Relaxed structures: Fm-3m Au(111) on R-3m Bi2Te2Se(0001)

9 cells of Au(111) on 4 of Bi2Te2Se(0001), with [01-1] along [1-210]; the film is strained by −1.2% and −1.2% in the plane and +1.8% along its normal. The learned potential PET-MAD placed the film on the substrate, for up to three pairs of terminations. DFT then relaxed up to 6 Å on each side of the interface, with the rest of the substrate held and the rest of the film rigid, and the same atoms of each slab alone.

The interface (Au45Bi24Se12Te24), relaxed in r2SCAN+rVV10:
105
Lattice="8.6126 0 0 -4.3063 7.4588 0 0 0 53.76" pbc="T T F"
Te 0.008 0.005 6.74
Te 4.315 0.005 6.74
Te -2.145 3.734 6.74
Te 2.162 3.734 6.74
Bi 2.159 1.248 8.495
Bi 6.466 1.248 8.495
Bi 0.006 4.977 8.495
Bi 4.313 4.977 8.495
Se 0.005 2.49 10.346
Se 4.311 2.49 10.346
Se -2.148 6.219 10.346
Se 2.158 6.219 10.346
Bi 0 0 12.183
Bi 4.306 0 12.183
Bi -2.153 3.729 12.183
Bi 2.153 3.729 12.183
Te 2.153 1.243 13.942
Te 6.46 1.243 13.942
Te 0 4.973 13.942
Te 4.306 4.973 13.942
Te 0 2.486 17.046
Te 4.306 2.486 17.046
Te -2.153 6.216 17.046
Te 2.153 6.216 17.046
Bi 0 0 18.805
Bi 4.306 0 18.805
Bi -2.153 3.729 18.805
Bi 2.153 3.729 18.805
Se 2.153 1.243 20.651
Se 6.46 1.243 20.651
Se 0 4.973 20.651
Se 4.306 4.973 20.651
Bi 0 2.486 22.498
Bi 4.306 2.486 22.498
Bi -2.153 6.216 22.498
Bi 2.153 6.216 22.498
Te 0 0 24.257
Te 4.306 0 24.257
Te -2.153 3.729 24.257
Te 2.153 3.729 24.257
Te 2.153 1.243 27.361
Te 6.46 1.243 27.361
Te 0 4.973 27.361
Te 4.306 4.973 27.361
Bi 0 2.486 29.12
Bi 4.306 2.486 29.12
Bi -2.153 6.216 29.12
Bi 2.153 6.216 29.12
Se -0.008 7.457 30.941
Se 2.144 3.731 30.977
Se 6.457 3.73 30.97
Se 4.3 7.458 30.978
Bi 2.166 1.225 32.788
Bi 6.432 1.227 32.791
Bi -0.009 4.993 32.781
Bi 4.307 4.969 32.873
Te -0.014 2.488 34.504
Te 2.133 6.219 34.637
Te 4.29 2.479 34.652
Te -2.161 6.223 34.656
Au -0.101 2.428 37.293
Au 2.765 2.429 37.324
Au 5.649 2.423 37.321
Au -1.531 4.907 37.324
Au 1.339 4.908 37.315
Au -2.979 7.403 37.318
Au 2.776 7.398 37.306
Au 4.214 4.907 37.399
Au -0.102 7.398 37.376
Au -0.054 0.739 39.73
Au -1.484 3.223 39.734
Au 1.382 3.225 39.738
Au 2.813 0.742 39.756
Au 5.699 0.736 39.754
Au 4.259 3.215 39.775
Au -2.913 5.713 39.773
Au -0.045 5.704 39.757
Au 2.821 5.71 39.777
Au 1.468 1.52 42.146
Au 4.339 1.52 42.146
Au 7.21 1.52 42.146
Au 0.032 4.006 42.146
Au 2.903 4.006 42.146
Au 5.774 4.006 42.146
Au -1.403 6.492 42.146
Au 1.468 6.492 42.146
Au 4.339 6.492 42.146
Au 0.036 2.346 44.564
Au 2.907 2.346 44.564
Au 5.778 2.346 44.564
Au -1.399 4.832 44.564
Au 1.472 4.832 44.564
Au 4.343 4.832 44.564
Au -2.835 7.319 44.564
Au 0.036 7.319 44.564
Au 2.907 7.319 44.564
Au 0.036 0.69 47.043
Au 2.907 0.69 47.043
Au 5.778 0.69 47.043
Au -1.399 3.177 47.043
Au 1.471 3.177 47.043
Au 4.342 3.177 47.043
Au -2.835 5.663 47.043
Au 0.036 5.663 47.043
Au 2.907 5.663 47.043

The strained slab of Fm-3m Au(111) alone (Au45), relaxed in r2SCAN+rVV10:
45
Lattice="8.6126 0 0 -4.3063 7.4588 0 0 0 23.04" pbc="T T F"
Au -0.121 2.44 6.694
Au 2.749 2.44 6.694
Au 5.62 2.44 6.694
Au -1.557 4.927 6.694
Au 1.314 4.926 6.694
Au 4.185 4.926 6.694
Au -2.992 7.413 6.694
Au -0.121 7.413 6.694
Au 2.749 7.413 6.694
Au -0.108 0.775 9.125
Au 2.762 0.775 9.125
Au 5.633 0.775 9.125
Au -1.544 3.261 9.125
Au 1.327 3.261 9.125
Au 4.198 3.261 9.125
Au -2.98 5.747 9.125
Au -0.109 5.747 9.125
Au 2.762 5.748 9.125
Au 1.368 1.581 11.522
Au 4.238 1.581 11.522
Au 7.109 1.581 11.522
Au -0.068 4.067 11.522
Au 2.803 4.067 11.522
Au 5.674 4.067 11.522
Au -1.503 6.553 11.522
Au 1.367 6.553 11.522
Au 4.238 6.553 11.522
Au -0.064 2.408 13.94
Au 2.807 2.408 13.94
Au 5.678 2.408 13.94
Au -1.499 4.894 13.94
Au 1.371 4.894 13.94
Au 4.242 4.894 13.94
Au -2.935 7.38 13.94
Au -0.064 7.38 13.94
Au 2.807 7.38 13.94
Au -0.064 0.752 16.419
Au 2.806 0.752 16.419
Au 5.677 0.752 16.419
Au -1.5 3.238 16.419
Au 1.371 3.238 16.419
Au 4.242 3.238 16.419
Au -2.935 5.724 16.419
Au -0.064 5.724 16.419
Au 2.806 5.724 16.419
